Relaxed structures from a DFT study of these cases:
- Al on In's site with added H near the interface of amorphous HfO2 on amorphous In3GaZn2O8
- Al on In's site near the interface of amorphous HfO2 on amorphous In3GaZn2O8

They can include metastable forms and reference structures, such as a clean host or a free molecule. Learned potentials proposed many of the starting structures, and made any amorphous part.

A periodic cell (Ga10HHf40In30O160Zn20, charge -1), relaxed in r2SCAN:
261
Lattice="11 0 0 0 11 0 0 0 26.6804" pbc="T T T"
O 4.31 5.718 0.324
In 1.719 9.251 0.288
O 5.043 10.982 0.512
Ga 0.817 4.082 0.728
O 3.472 8.246 0.728
In 9.605 1.818 0.946
O 10.473 5.369 0.874
Zn 5.028 1.857 1.068
O 0.416 7.741 1.108
O 6.954 5.294 1.427
Zn 6.899 7.408 1.434
O 7.418 9.626 1.465
O 8.853 7.323 1.575
In 9.629 9.366 1.819
O 0.527 2.619 1.873
O 0.71 10.168 1.928
O 1.913 5.021 2.023
In 4.831 9.499 1.988
In 1.809 0.947 2.091
In 3.656 6.483 2.119
Zn 7.227 0.383 2.284
In 8.847 5.251 2.303
O 3.519 2.164 2.396
Ga 0.735 6.459 2.419
O 9.233 0.381 2.481
Zn 5.91 4.088 2.475
O 6.335 2.219 2.557
O 9.063 3.179 2.728
O 5.379 7.591 2.761
O 3.131 10.413 2.996
Zn 2.99 3.784 3.329
O 2.119 7.323 3.327
O 4.565 4.992 3.484
O 5.811 10.671 3.551
O 10.522 5.827 3.653
Zn 4.331 0.916 3.76
In 1.587 9.234 3.834
In 10.912 3.461 3.916
O 10.308 9.046 3.922
Zn 7.721 2.383 3.972
O 0.694 1.319 4.153
O 7.887 5.577 4.226
In 9.997 0.115 4.532
In 5.785 6.543 4.659
In 9.257 7.333 4.68
O 1.838 3.754 4.923
O 7.299 8.044 4.881
O 8.046 0.669 4.97
In 6.707 9.908 5.322
O 3.561 1.368 5.44
O 7.054 3.055 5.697
O 9.807 3.671 5.665
O 3.882 6.843 5.741
Ga 8.084 4.624 5.857
O 1.937 9.172 5.941
In 1.582 1.707 6.042
In 2.619 5.231 6.247
O 6.316 5.458 6.364
O 4.8 9.645 6.351
O 10.832 0.145 6.5
O 9.88 7.959 6.566
Ga 3.473 8.354 6.673
Ga 4.324 0.376 6.781
Zn 5.492 3.562 6.857
In 7.645 1.413 6.989
Zn 0.26 9.212 6.958
H 2.264 10.458 7.077
O 7.495 10.339 7.228
O 5.549 1.53 7.442
O 3.796 4.136 7.516
O 8.79 5.338 7.467
O 1.01 5.57 7.471
O 2.7 0.102 7.697
In 10.554 4.027 7.699
O 0.935 2.347 7.949
Ga 9.138 7.083 7.958
O 9.106 2.327 8.108
Zn 6.464 6.013 8.165
In 10.399 0.61 8.544
O 3.033 8.044 8.481
O 6.354 4.018 8.796
O 7.542 7.572 8.782
O 0.543 9.749 8.869
Zn 1.436 6.704 8.999
In 7.043 9.702 9.121
O 10.413 7.03 9.301
Zn 5.402 1.3 9.439
Zn 2.031 2.144 9.503
In 4.349 4.429 9.551
In 2.624 9.841 9.597
O 4.902 10.384 9.635
O 7.277 1.148 9.717
O 9.095 10.037 9.744
In 8.033 3.333 9.774
O 10.053 4.252 9.832
O 5.35 6.359 9.783
O 3.964 2.43 9.914
O 2.675 5.629 10.227
Ga 10.52 8.803 10.274
O 10.464 1.249 10.514
O 2.284 0.527 10.716
In 3.789 7.322 10.744
O 1.344 7.98 10.734
Ga 9.802 5.921 10.804
In 7.012 7.067 11.039
O 8.008 5.264 11.189
O 6.611 9.092 11.162
In 8.575 0.56 11.254
O 1.64 3.004 11.264
O 9.169 7.675 11.351
O 3.511 9.149 11.644
Ga 5.131 10.135 11.6
In 10.591 3.066 11.667
O 8.484 2.686 11.793
Zn 0.761 0.398 11.872
In 3.577 1.94 11.979
O 4.051 4.072 12.119
In 2.054 4.849 12.124
O 10.832 9.694 12.081
O 5.435 0.902 12.25
O 10.881 5.27 12.197
O 5.263 6.81 12.48
In 1.369 8.348 12.813
Zn 8.087 4.242 12.926
O 8.071 10.691 13.044
In 9.13 8.8 13.126
O 10.793 1.502 13.175
Ga 4.99 5.147 13.238
O 2.289 6.501 13.441
O 2.587 0.975 13.569
O 5.205 9.861 13.68
O 6.413 4.154 13.781
O 10.689 7.567 13.939
O 1.211 3.903 13.97
O 7.68 7.649 14.008
Zn 5.824 8.029 13.961
Hf 6.366 0.425 14.222
O 9.266 4.622 14.409
Hf 0.066 5.649 14.403
Zn 3.384 10.367 14.364
Zn 9.775 0.705 14.704
Hf 1.173 2.034 14.706
O 2.254 8.777 14.722
O 4.331 5.316 14.99
O 5.209 1.95 15.073
O 8.074 0.424 15.41
Hf 3.119 6.968 15.396
O 0.474 10.932 15.388
Zn 8.304 6.724 15.535
O 10.425 2.407 15.697
Hf 5.832 3.915 15.75
O 4.888 7.982 15.671
O 1.519 5.848 15.954
O 2.465 2.403 16.227
O 5.836 10.777 16.174
O 10.022 5.985 16.267
O 3.106 10.755 16.306
O 7.501 2.817 16.354
Hf 9.273 3.891 16.414
O 6.965 5.465 16.366
Hf 1.365 9.743 16.673
Hf 4.343 1.239 16.841
O 7.647 7.961 17.022
Hf 5.809 8.944 17.192
Hf 7.79 0.937 17.329
O 4.682 3.42 17.331
O 2.512 7.842 17.326
O 10.805 8.31 17.386
O 0.117 4.108 17.613
Hf 0.635 6.439 17.71
O 9.482 10.697 17.66
Hf 1.999 3.33 17.916
O 8.62 4.652 18.206
O 5.942 1.289 18.312
O 9.22 2.076 18.281
Hf 7.08 6.029 18.335
Hf 9.034 8.822 18.327
O 5.309 7.396 18.421
O 4.492 9.903 18.527
O 7.223 10.038 18.515
O 1.289 10.675 18.479
O 3.359 1.903 18.673
O 2.182 5.174 18.751
O 0.886 2.134 19.125
Hf 10.478 0.564 19.242
O 5.975 4.834 19.338
Hf 5.237 3.016 19.439
Hf 10.032 3.674 19.442
Hf 3.589 8.149 19.353
O 10.664 5.866 19.52
O 8.345 7.197 19.48
O 1.462 7.707 19.736
O 10.002 9.492 19.997
Hf 5.901 10.704 20.038
Hf 2.501 0.671 20.079
O 6.821 2.452 20.504
O 4.515 1.038 20.721
O 9.822 1.936 20.722
O 8.695 4.505 20.726
Hf 1.515 5.772 20.66
O 3.614 6.595 20.66
O 2.718 9.697 20.718
O 5.097 9.049 20.918
O 0.641 0.176 21.008
O 0.475 3.989 21.044
O 4.273 3.694 21.127
Hf 9.281 6.347 21.148
Hf 0.698 9.072 21.191
O 7.342 10.672 21.379
O 2.296 1.922 21.706
O 0.089 6.977 21.889
Hf 7.485 3.483 22.005
Hf 0.317 2.136 22.093
O 8.018 7.614 22.086
Hf 4.39 5.495 22.211
O 6.401 5.197 22.381
O 2.254 5.635 22.542
Hf 4.143 2.145 22.647
Hf 3.909 9.124 22.587
Hf 8.207 9.53 22.66
O 1.961 8.558 22.811
O 10.221 9.397 22.792
O 4.175 0.026 23.107
O 8.84 5.359 23.077
O 6.18 2.35 23.247
O 8.893 2.602 23.277
O 4.812 7.357 23.268
O 4.029 4.049 23.61
O 0.599 0.666 23.73
O 0.439 3.245 23.807
Hf 7.241 6.588 23.805
Hf 1.343 6.87 23.834
O 8.612 10.917 24.249
O 7.269 8.651 24.251
Hf 9.724 4.189 24.538
O 3.214 1.84 24.555
Hf 7.511 1.693 24.682
Hf 10.502 10.235 24.7
O 3.75 9.181 24.846
O 6.121 0.178 24.918
O 10.918 5.901 24.888
O 5.742 5.774 24.999
O 2.796 6.295 25.041
O 0.584 8.492 25.238
Hf 4.109 0.106 25.26
Hf 1.171 1.871 25.287
O 8.03 3.506 25.481
O 8.388 6.269 25.484
Hf 3.856 4.293 25.585
Hf 4.476 7.367 25.604
Hf 7.275 9.877 26.075
O 10.828 0.544 26.206
O 10.584 3.097 26.167
O 9.282 9.134 26.206
O 5.288 3.119 26.333
O 2.151 3.52 26.267
Zn 6.747 4.674 26.306
Hf 10.022 7.104 26.344
O 2.367 0.299 26.481
O 6.05 8.262 26.532
O 7.908 0.952 26.637

A periodic cell (Ga10HHf40In30O160Zn20, charge -1), relaxed in r2SCAN:
261
Lattice="11 0 0 0 11 0 0 0 26.6804" pbc="T T T"
O 4.314 5.712 0.325
In 1.726 9.25 0.261
O 5.045 10.977 0.512
Ga 0.831 4.07 0.744
O 3.468 8.24 0.739
In 9.616 1.811 0.949
O 10.495 5.37 0.889
Zn 5.045 1.854 1.054
O 0.42 7.75 1.121
O 6.962 5.281 1.431
Zn 6.904 7.395 1.433
O 7.428 9.619 1.463
O 8.857 7.313 1.581
In 9.631 9.362 1.81
O 0.539 2.608 1.895
O 0.719 10.184 1.899
O 1.925 5.018 2.034
In 4.838 9.494 1.988
In 1.839 0.953 2.087
In 3.654 6.475 2.122
Zn 7.243 0.377 2.282
In 8.857 5.234 2.308
O 3.538 2.175 2.379
Ga 0.733 6.446 2.42
O 9.249 0.374 2.484
Zn 5.914 4.083 2.485
O 6.337 2.211 2.561
O 9.081 3.167 2.736
O 5.381 7.584 2.761
O 3.144 10.42 3.013
Zn 3.003 3.771 3.358
O 2.113 7.316 3.351
O 4.57 4.992 3.49
O 5.829 10.657 3.542
Zn 4.383 0.941 3.746
O 10.521 5.822 3.659
In 1.564 9.239 3.749
O 10.324 9.044 3.917
Zn 7.732 2.381 3.97
In 10.932 3.432 3.95
O 0.734 1.297 4.205
O 7.879 5.572 4.22
In 10.011 0.115 4.54
In 5.789 6.536 4.654
In 9.256 7.327 4.662
O 1.846 3.755 4.938
O 7.301 8.039 4.897
O 8.056 0.667 4.962
In 6.717 9.911 5.325
O 3.651 1.456 5.41
O 7.048 3.051 5.685
O 9.793 3.674 5.669
O 3.875 6.845 5.757
Ga 8.069 4.62 5.853
O 1.968 9.174 5.973
In 1.652 1.634 6.112
In 2.61 5.22 6.268
O 6.297 5.446 6.36
O 4.811 9.666 6.35
H 2.171 10.061 6.418
O 10.801 0.097 6.524
O 9.893 7.919 6.554
Ga 3.589 8.327 6.749
Ga 4.309 0.415 6.79
Zn 5.476 3.543 6.852
In 7.657 1.415 6.977
Zn 0.185 9.207 7.036
O 7.517 10.339 7.224
O 5.578 1.536 7.449
O 3.794 4.137 7.534
O 8.762 5.333 7.466
O 0.996 5.582 7.479
O 2.661 0.159 7.555
In 10.536 4.033 7.699
Ga 9.099 7.082 7.947
O 0.908 2.365 7.955
O 9.098 2.329 8.116
Zn 6.46 6.001 8.163
O 3.047 8.076 8.515
In 10.406 0.622 8.56
O 6.354 4.019 8.805
O 7.512 7.589 8.762
O 0.559 9.739 8.903
Zn 1.369 6.669 9.044
In 7.056 9.729 9.126
O 10.356 7.032 9.293
Zn 5.415 1.33 9.44
In 2.672 10.01 9.418
Zn 2.041 2.184 9.486
In 4.36 4.441 9.57
O 4.887 10.415 9.604
O 7.283 1.128 9.731
In 8.032 3.336 9.782
O 10.043 4.263 9.835
O 5.333 6.378 9.768
O 9.11 10.035 9.752
O 3.972 2.446 9.92
O 2.679 5.628 10.208
Ga 10.526 8.789 10.299
O 10.464 1.258 10.524
In 3.739 7.384 10.642
O 2.279 0.564 10.699
Ga 9.779 5.932 10.815
O 1.252 7.844 10.776
In 6.981 7.08 11.04
O 6.563 9.104 11.136
O 7.985 5.274 11.187
In 8.586 0.562 11.267
O 1.636 3.032 11.254
O 9.137 7.683 11.362
O 3.443 9.175 11.593
Ga 5.079 10.14 11.586
In 10.592 3.075 11.676
O 8.48 2.692 11.798
Zn 0.773 0.396 11.868
In 3.563 1.961 11.979
O 4.039 4.09 12.119
In 2.043 4.881 12.109
O 10.84 9.697 12.089
O 5.41 0.901 12.242
O 10.859 5.269 12.205
O 5.244 6.83 12.47
In 1.378 8.347 12.808
Zn 8.08 4.254 12.926
O 8.052 10.678 13.038
In 9.133 8.8 13.139
O 10.784 1.497 13.173
Ga 4.981 5.17 13.231
O 2.26 6.492 13.47
O 2.567 0.978 13.557
O 5.172 9.859 13.663
O 6.401 4.167 13.772
O 10.686 7.573 13.95
O 1.2 3.904 13.962
O 7.668 7.669 14.023
Zn 5.808 8.034 13.954
Hf 6.35 0.415 14.209
O 9.254 4.636 14.413
Hf 0.067 5.655 14.407
Zn 3.364 10.375 14.364
Zn 9.768 0.709 14.708
Hf 1.163 2.042 14.701
O 2.247 8.777 14.728
O 4.328 5.322 14.989
O 5.206 1.949 15.065
O 8.062 0.426 15.402
Hf 3.112 6.965 15.403
O 0.464 10.935 15.391
Zn 8.3 6.722 15.53
O 10.415 2.413 15.694
Hf 5.827 3.916 15.739
O 4.881 7.983 15.671
O 1.517 5.838 15.969
O 2.459 2.406 16.222
O 5.824 10.771 16.164
O 10.019 5.988 16.274
O 3.096 10.761 16.307
O 7.496 2.818 16.352
Hf 9.263 3.898 16.414
O 6.966 5.46 16.365
Hf 1.357 9.743 16.669
Hf 4.339 1.242 16.834
O 7.64 7.955 17.028
Hf 5.803 8.941 17.189
Hf 7.785 0.938 17.322
O 4.682 3.418 17.325
O 2.507 7.841 17.332
O 10.8 8.31 17.388
O 0.108 4.106 17.617
Hf 0.627 6.439 17.714
O 9.477 10.694 17.656
Hf 1.99 3.329 17.913
O 8.613 4.649 18.211
O 5.937 1.287 18.306
O 9.212 2.071 18.283
Hf 7.075 6.029 18.334
Hf 9.028 8.82 18.326
O 5.302 7.393 18.419
O 4.487 9.9 18.527
O 7.218 10.039 18.512
O 1.284 10.673 18.479
O 3.354 1.905 18.67
O 2.177 5.169 18.757
O 0.881 2.131 19.125
Hf 10.472 0.56 19.24
O 5.969 4.834 19.339
Hf 3.583 8.145 19.348
Hf 5.234 3.014 19.433
Hf 10.027 3.67 19.443
O 10.659 5.861 19.524
O 8.341 7.194 19.482
O 1.455 7.703 19.738
O 9.997 9.49 19.997
Hf 5.897 10.701 20.034
Hf 2.497 0.668 20.074
O 6.815 2.449 20.504
O 4.511 1.035 20.718
O 9.818 1.932 20.724
O 8.693 4.501 20.732
Hf 1.511 5.767 20.662
O 3.61 6.596 20.663
O 2.714 9.693 20.718
O 5.095 9.047 20.919
O 0.638 0.174 21.007
O 0.471 3.984 21.047
O 4.272 3.692 21.127
Hf 9.279 6.344 21.148
Hf 0.695 9.069 21.19
O 7.338 10.668 21.378
O 2.294 1.918 21.704
O 0.086 6.972 21.893
Hf 7.482 3.476 22.005
Hf 0.316 2.131 22.09
O 8.016 7.611 22.09
Hf 4.391 5.492 22.207
O 6.401 5.195 22.384
O 2.254 5.628 22.543
Hf 4.142 2.142 22.643
Hf 3.905 9.119 22.583
Hf 8.201 9.527 22.66
O 1.957 8.554 22.812
O 10.216 9.396 22.79
O 4.177 0.02 23.107
O 8.843 5.357 23.085
O 6.179 2.346 23.25
O 8.889 2.599 23.282
O 4.805 7.354 23.272
O 4.03 4.048 23.609
O 0.602 0.66 23.729
O 0.438 3.239 23.81
Hf 7.246 6.583 23.808
Hf 1.343 6.864 23.832
O 7.267 8.646 24.256
O 8.609 10.914 24.252
Hf 9.728 4.183 24.541
O 3.215 1.838 24.55
Hf 7.509 1.694 24.688
Hf 10.5 10.233 24.695
O 6.123 0.174 24.921
O 10.92 5.896 24.894
O 3.74 9.179 24.855
O 5.746 5.773 25.001
O 2.795 6.291 25.045
O 0.582 8.487 25.236
Hf 4.112 0.104 25.257
Hf 1.174 1.869 25.285
O 8.04 3.502 25.492
O 8.392 6.268 25.493
Hf 3.86 4.287 25.584
Hf 4.476 7.362 25.604
Hf 7.276 9.871 26.076
O 10.828 0.543 26.2
O 10.595 3.098 26.18
O 9.285 9.127 26.206
O 5.301 3.111 26.316
O 2.16 3.51 26.275
Zn 6.752 4.672 26.308
Hf 10.028 7.098 26.35
O 2.372 0.303 26.48
O 6.046 8.26 26.54
O 7.91 0.947 26.644

A periodic cell (Ga10HHf40In30O160Zn20, charge +1), relaxed in r2SCAN:
261
Lattice="11 0 0 0 11 0 0 0 26.6804" pbc="T T T"
O 4.327 5.746 0.338
In 1.73 9.264 0.27
O 5.061 0.01 0.525
Ga 0.85 4.08 0.746
O 3.474 8.264 0.738
In 9.639 1.831 0.942
O 10.534 5.399 0.916
Zn 5.023 1.869 1.105
O 0.416 7.784 1.123
O 6.993 5.328 1.42
Zn 6.918 7.425 1.442
O 7.449 9.636 1.47
O 8.875 7.338 1.61
In 9.637 9.39 1.803
O 0.577 2.619 1.905
O 0.72 10.199 1.926
In 1.867 0.952 2.045
In 4.842 9.511 1.969
O 1.937 5.011 2.052
In 3.655 6.503 2.124
Zn 7.234 0.435 2.191
In 8.872 5.262 2.313
Zn 5.903 4.118 2.403
Ga 0.729 6.45 2.396
O 9.259 0.406 2.47
O 3.565 2.136 2.481
O 6.436 2.288 2.46
O 9.131 3.205 2.735
O 5.379 7.609 2.768
O 3.132 10.403 2.994
Zn 3.028 3.787 3.336
O 2.105 7.324 3.307
O 4.593 5 3.461
O 5.811 10.733 3.482
O 10.534 5.856 3.67
In 1.554 9.235 3.752
Zn 4.263 0.835 3.9
Zn 7.728 2.425 3.924
In 10.959 3.444 3.931
O 10.292 9.084 3.914
O 0.726 1.308 4.193
O 7.909 5.611 4.232
In 9.99 0.152 4.513
In 5.791 6.554 4.643
In 9.249 7.358 4.647
O 7.299 8.077 4.83
O 8.038 0.704 4.899
O 1.872 3.735 4.925
In 6.666 9.939 5.229
O 3.638 1.284 5.605
O 7.06 3.101 5.636
O 9.816 3.656 5.645
O 3.838 6.811 5.65
Ga 8.088 4.643 5.847
O 1.857 9.17 5.827
In 1.657 1.626 6.074
In 2.597 5.232 6.25
O 4.749 9.608 6.183
O 6.307 5.486 6.356
O 10.761 0.113 6.482
O 9.863 7.915 6.547
Ga 3.413 8.35 6.529
Zn 5.476 3.557 6.837
In 7.646 1.441 6.902
Zn 0.229 9.189 6.931
H 2.209 10.39 6.945
Ga 4.387 0.227 7.071
O 7.496 10.358 7.105
O 5.598 1.605 7.383
O 3.801 4.182 7.511
O 8.794 5.308 7.459
O 0.982 5.545 7.456
O 2.545 0.049 7.61
In 10.543 3.999 7.682
O 0.916 2.329 7.916
Ga 9.119 7.052 7.947
O 9.081 2.313 8.084
Zn 6.355 6.045 8.161
O 2.886 8.038 8.281
In 10.356 0.579 8.513
O 7.506 7.567 8.729
O 6.32 4.069 8.808
O 0.478 9.722 8.839
O 4.837 10.465 8.925
Zn 1.453 6.725 8.957
In 6.966 9.729 8.972
O 10.397 7.026 9.304
Zn 5.399 1.349 9.396
Zn 2.001 2.105 9.472
In 2.63 9.771 9.506
In 4.31 4.459 9.556
O 7.241 1.151 9.699
In 8 3.335 9.745
O 9.023 10.03 9.68
O 10.027 4.234 9.813
O 5.248 6.423 9.806
O 3.936 2.435 9.871
O 2.618 5.624 10.214
Ga 10.464 8.812 10.227
O 10.426 1.215 10.484
O 2.273 0.481 10.638
O 1.397 8.036 10.708
Ga 9.762 5.908 10.786
In 6.979 7.1 10.95
In 3.715 7.219 11.049
O 6.509 9.154 10.972
In 8.523 0.531 11.216
O 1.614 2.964 11.242
O 7.972 5.272 11.159
O 9.104 7.682 11.326
O 3.618 9.227 11.459
In 10.556 3.031 11.63
Zn 0.753 0.381 11.811
O 8.455 2.671 11.762
Ga 5.194 10.094 11.807
In 3.558 1.92 11.922
O 10.782 9.684 12.036
O 4.045 4.081 12.069
In 2.016 4.812 12.108
O 5.419 0.891 12.221
O 10.848 5.255 12.177
O 5.377 6.81 12.51
In 1.305 8.336 12.788
Zn 8.027 4.224 12.888
O 7.989 10.648 12.993
O 10.807 1.48 13.149
In 9.117 8.796 13.112
Ga 4.972 5.133 13.23
O 2.591 6.612 13.157
O 2.596 0.979 13.532
O 5.215 9.837 13.721
O 6.376 4.118 13.78
O 1.212 3.93 13.947
O 10.686 7.508 13.874
Zn 5.862 7.985 14.045
O 7.715 7.689 14.077
Hf 6.384 0.444 14.267
O 9.195 4.563 14.4
Hf 10.954 5.584 14.379
Zn 3.349 10.389 14.37
O 2.244 8.776 14.642
Zn 9.814 0.709 14.717
Hf 1.188 2.035 14.684
O 4.31 5.322 14.973
O 5.192 1.935 15.082
Hf 3.122 7.003 15.343
O 8.102 0.436 15.387
O 0.509 10.938 15.38
Zn 8.285 6.725 15.588
O 10.448 2.422 15.667
O 4.88 7.987 15.7
Hf 5.807 3.918 15.759
O 1.475 5.918 15.817
O 2.465 2.38 16.217
O 9.988 5.951 16.247
O 5.875 10.78 16.185
O 3.124 10.721 16.306
O 7.474 2.803 16.353
Hf 9.25 3.858 16.431
O 6.931 5.466 16.382
Hf 1.365 9.736 16.701
Hf 4.341 1.222 16.859
O 7.641 7.958 17.053
Hf 5.812 8.947 17.225
Hf 7.793 0.928 17.33
O 4.655 3.418 17.336
O 2.483 7.841 17.263
O 10.795 8.296 17.377
O 0.139 4.122 17.584
Hf 0.648 6.424 17.656
O 9.486 10.699 17.661
Hf 2.02 3.326 17.907
O 9.235 2.098 18.24
O 8.623 4.659 18.206
O 5.949 1.291 18.317
Hf 9.044 8.82 18.346
Hf 7.077 6.03 18.356
O 5.311 7.404 18.443
O 4.498 9.921 18.533
O 7.231 10.046 18.53
O 1.292 10.678 18.483
O 3.362 1.891 18.676
O 2.189 5.193 18.709
O 0.893 2.149 19.117
Hf 10.485 0.579 19.239
Hf 5.24 3.013 19.45
Hf 10.054 3.695 19.433
O 5.977 4.828 19.35
Hf 3.615 8.167 19.4
O 10.684 5.885 19.498
O 8.348 7.2 19.494
O 1.501 7.734 19.741
O 10.015 9.5 20.002
Hf 2.504 0.688 20.101
Hf 5.908 10.72 20.052
O 6.827 2.443 20.509
Hf 1.534 5.789 20.641
O 4.518 1.051 20.732
O 9.825 1.958 20.703
O 8.713 4.513 20.727
O 3.632 6.584 20.659
O 2.723 9.724 20.745
O 5.086 9.05 20.917
O 0.636 0.198 21.01
O 0.488 4.004 21.036
O 4.285 3.698 21.141
Hf 9.3 6.355 21.147
Hf 0.71 9.084 21.198
O 7.338 10.668 21.4
O 2.299 1.937 21.724
O 0.11 6.989 21.878
Hf 7.5 3.483 21.999
Hf 0.314 2.155 22.091
O 8.034 7.615 22.098
Hf 4.404 5.499 22.222
O 6.417 5.2 22.393
O 2.265 5.639 22.535
Hf 3.913 9.142 22.609
Hf 4.155 2.157 22.659
Hf 8.217 9.528 22.671
O 1.971 8.568 22.825
O 10.232 9.403 22.798
O 4.201 0.041 23.124
O 8.865 5.367 23.086
O 6.199 2.36 23.26
O 8.914 2.609 23.277
O 4.812 7.372 23.281
O 4.044 4.057 23.627
O 0.614 0.678 23.731
O 0.45 3.257 23.818
Hf 7.265 6.585 23.81
Hf 1.36 6.869 23.828
O 7.285 8.645 24.271
O 8.626 10.917 24.261
Hf 9.737 4.203 24.543
O 3.225 1.845 24.57
Hf 7.534 1.698 24.682
Hf 10.523 10.248 24.693
O 6.141 0.186 24.933
O 10.938 5.912 24.903
O 3.749 9.203 24.868
O 5.759 5.791 25.011
O 2.81 6.305 25.051
O 0.598 8.503 25.243
Hf 4.133 0.124 25.274
Hf 1.188 1.893 25.279
O 8.055 3.502 25.496
O 8.413 6.263 25.504
Hf 3.873 4.315 25.6
Hf 4.489 7.383 25.604
Hf 7.298 9.878 26.074
O 10.854 0.561 26.207
O 10.611 3.126 26.196
O 9.304 9.141 26.216
O 2.181 3.518 26.29
Zn 6.776 4.686 26.303
Hf 10.045 7.117 26.348
O 5.291 3.154 26.386
O 2.393 0.322 26.525
O 6.046 8.293 26.562
O 7.935 0.953 26.653
